Relaxed surfaces of ReY2O5 (I4/m)

Miller indices refer to the conventional cell with roughly a = 8.5 Å, c = 5.6 Å. A slab's termination, or an adsorbate's site, needn't be the most stable one. Unless it was free, the lattice is the bulk crystal's, which may come from another functional.

A (101) slab (30 O, 6 Re and 12 Y atoms), relaxed in r2SCAN:
48
Lattice="6.6986 0 0 1.2121 6.588 0 0 0 29.113" pbc="T T F"
O 5.456 0.176 7.678
O 2.413 5.478 7.99
Y 4.653 5.855 8.264
Re 0.269 0.393 8.673
O 4.424 3.798 8.76
O 6.902 2.257 8.938
Y 2.358 3.179 9.15
O 2.344 0.895 9.191
O 5.648 5.786 10.254
Y 5.528 3.368 10.577
O 1.1 4.329 10.606
Re 7.496 6.241 10.68
O 3.324 2.77 11.076
O 5.578 1.24 11.464
Y 3.182 0.655 11.699
O 2.274 6.362 11.83
O 4.435 4.834 12.464
Y 2.303 3.909 12.731
O 6.631 3.342 12.87
O 2.129 1.769 13.39
Re 5.917 4.941 13.607
Y 6.674 1.138 13.719
O 4.39 0.253 13.751
O 1.044 5.367 14.154
O 3.23 3.771 14.959
Y 3.086 1.412 15.394
O 5.371 2.297 15.362
Re 5.056 4.197 15.506
O 0.933 0.781 15.722
O 4.342 5.796 16.243
Y 1.972 5.23 16.382
O 6.538 4.304 16.649
O 2 2.777 17.283
Y 6.579 1.895 17.414
O 4.183 1.311 17.649
O 7.648 6.368 18.037
Re 3.477 2.897 18.432
O 3.174 4.809 18.507
Y 5.445 5.77 18.536
O 5.325 3.352 18.859
O 0.719 1.655 19.922
Y 1.917 5.959 19.963
O 2.859 0.293 20.175
Re 2.793 2.157 20.44
O 6.549 5.341 20.353
Y 6.32 3.283 20.849
O 1.862 3.66 21.123
O 4.305 2.375 21.435

A (211) slab (40 O, 8 Re and 16 Y atoms), relaxed in r2SCAN:
64
Lattice="6.6986 0 0 3.0622 9.8288 0 0 0 29.6104" pbc="T T F"
O 3.222 9.615 7.618
Re 3.575 8.985 9.17
O 8.794 7.686 9.304
O 5.425 9.712 9.331
O 2.201 3.825 9.395
O 5.501 2 9.451
O 4.571 7.326 9.81
Y 3.17 1.891 9.92
Y 6.86 3.822 10.146
Y 2.939 5.802 10.172
Y 6.684 7.98 10.167
Re 6.273 0.689 10.599
O 4.587 4.188 10.821
O 7.44 5.871 10.802
O 1.034 1.866 10.895
O 4.527 0.078 10.984
O 3.252 2.202 12.225
O 6.613 3.868 12.441
O 6.333 7.981 12.383
O 0.008 0.015 12.461
Re 4.724 3.344 12.498
O 3.109 6.124 12.465
Y 7.358 6.063 13.057
Y 1.064 1.99 13.316
Y 4.281 8.175 13.26
Y 7.435 9.811 13.335
O 5.362 2.07 13.815
Re 3.813 4.892 13.798
O 2.08 4.152 14.025
O 2.249 0.2 14.062
O 5.263 6.117 14.063
O 8.568 7.95 14.07
O 0.813 2.15 15.549
O 4.255 4.23 15.54
O 7.56 6.062 15.548
O 4.045 8.027 15.586
O 4.399 0.281 15.796
Re 2.311 7.288 15.812
Y 1.998 0.361 16.295
Y 5.388 2.368 16.276
Y 1.844 4.004 16.35
Y 5.465 6.116 16.553
O 3.054 2.336 17.15
O 3.015 6.056 17.145
Re 8.099 8.835 17.112
O 6.49 4.198 17.227
O 6.209 8.311 17.169
O 6.509 0.148 17.385
O 5.234 2.272 18.627
O 2.028 0.484 18.716
O 5.383 6.308 18.809
O 8.236 7.991 18.789
Re 3.488 1.662 19.012
Y 6.139 4.199 19.443
Y 3.186 6.377 19.439
Y 5.963 8.357 19.464
Y 6.591 0.46 19.69
O 1.553 4.853 19.8
O 4.26 0.351 20.16
O 3.924 8.354 20.215
O 7.398 2.467 20.279
O 4.029 4.494 20.306
Re 2.549 3.194 20.44
O 2.902 2.564 21.993

A (121) slab (40 O, 8 Re and 16 Y atoms), relaxed in r2SCAN:
64
Lattice="6.6986 0 0 -3.0622 9.8288 0 0 0 27.8308" pbc="T T F"
O 3.258 1.371 7.812
O 5.042 3.346 8.038
Re 5.001 1.576 8.219
O 2.072 9.537 8.18
O -2.079 7.678 8.432
O 0.047 6.061 8.609
Y -0.016 8.41 8.568
Y 4.431 5.545 8.918
O 2.344 4.354 9.066
O -0.223 1.526 9.369
Y 2.124 2.091 9.681
Y 3.552 8.906 9.922
Re 0.771 4.967 9.963
O -1.001 9.728 9.981
O 1.258 8.123 10.349
O -1.124 4.788 10.65
O 3.437 6.617 10.657
O 0.995 3.354 11.138
Re 1.614 6.473 11.329
O 3.359 1.949 11.48
Y 5.572 2.609 11.649
O 5.537 0.275 11.805
Y 0.096 9.497 12.019
O -2.062 8.546 12.141
O 0.176 6.996 12.474
Y 4.732 6.107 12.664
O 2.332 5.458 12.774
O 4.584 3.909 13.132
Y 2.408 3.188 13.151
Re 3.185 9.064 13.275
O 0.132 2.413 13.569
O 2.276 0.86 13.843
O 1.36 8.969 13.988
O 3.504 7.415 14.262
Re 0.451 0.765 14.555
O -0.948 5.92 14.699
Y 1.229 6.641 14.679
O 1.305 4.371 15.057
Y -1.096 3.721 15.166
O 3.461 2.833 15.357
O 5.698 1.282 15.69
Y 3.541 0.332 15.812
O -1.9 9.554 16.026
Y -1.936 7.219 16.182
O 0.278 7.88 16.351
Re 2.022 3.355 16.501
O 2.642 6.475 16.693
O 0.199 3.212 17.174
O 4.76 5.041 17.181
O 2.378 1.706 17.482
O 4.638 0.101 17.849
Y 0.084 0.922 17.909
Re 2.865 4.862 17.868
Y 1.513 7.738 18.15
O 3.86 8.303 18.462
O 1.292 5.475 18.765
Y -0.794 4.283 18.913
O 3.59 3.767 19.221
Y 3.653 1.419 19.263
O 5.716 2.151 19.399
Re -1.365 8.253 19.611
O 1.564 0.292 19.651
O -1.406 6.482 19.793
O 0.378 8.458 20.019

A (301) slab (50 O, 10 Re and 20 Y atoms), relaxed in r2SCAN:
80
Lattice="8.5734 0 0 4.2867 9.5631 0 0 0 27.8839" pbc="T T F"
O 1.678 2.331 7.889
O 9.486 7.969 7.926
Re 8.771 3.426 8.287
O 4.138 5.11 8.356
Y 11.18 6.637 8.392
O 7.838 1.883 8.466
O 7.399 4.532 8.497
O 6.755 7.967 8.69
Y 0.939 0.206 8.931
O 10.006 4.659 8.914
Y 3.483 3.18 9.101
O 4.166 7.812 9.321
O 5.016 1.523 9.368
Re 8.462 7.849 9.439
Y 5.738 6.02 9.603
O 2.582 1.029 10.119
O 10.235 7.089 10.273
Re 4.283 0.238 10.557
O 5.316 3.927 10.551
Y 6.935 2.175 10.682
O 7.742 6.561 10.728
O 8.566 0.629 10.807
O 2.675 3.549 11.177
Y 9.556 5.209 11.388
O 5.954 0.207 11.462
Y 11.943 8.205 11.512
O 5.112 6.57 11.774
O 8.536 3.241 11.938
Y 1.534 1.534 12.228
Re 4.348 3.477 12.192
O 7.753 9.404 12.256
O 11.207 6.205 12.639
O 5.987 2.64 12.763
O 5.117 8.997 13.044
Y 7.034 7.386 13.112
Re 4.321 5.424 13.17
O 8.604 5.774 13.293
O 3.438 2.332 13.487
O 11.129 8.624 13.8
Y 5.153 0.667 13.891
Y 7.707 3.802 13.993
O 6.018 5.408 14.084
O 9.422 2.137 14.397
O 8.543 8.257 14.591
Re 4.253 8.608 14.714
O 3.456 5.035 14.84
Y 10.113 6.646 14.772
O 6.873 1.829 15.121
O 5.939 7.826 15.245
O 9.394 4.628 15.628
Re 8.512 0.991 15.692
Y 2.753 2.934 15.656
O 4.324 1.228 15.946
O 3.461 7.462 16.11
O 6.906 4.262 16.422
Y 5.204 5.827 16.372
Y 7.591 8.823 16.496
O 1.612 0.92 16.707
O 4.294 3.839 17.077
Y 5.925 2.294 17.202
O 9.405 7.47 17.156
O 7.544 0.541 17.333
Re 8.577 4.231 17.327
O 6.912 6.943 17.611
O 1.704 3.44 17.765
Y 11.409 8.011 18.281
Re 8.685 6.183 18.445
O 7.844 2.946 18.516
O 4.407 6.22 18.563
Y 0.804 1.288 18.783
Y 3.348 4.263 18.953
O 7.141 9.373 18.97
O 10.391 6.065 19.194
O 5.022 2.586 19.417
O 9.748 9.499 19.387
Y 5.967 7.395 19.492
O 4.435 8.922 19.528
Re 4.089 1.043 19.597
O 2.608 2.138 19.995
O 7.661 6.063 19.958
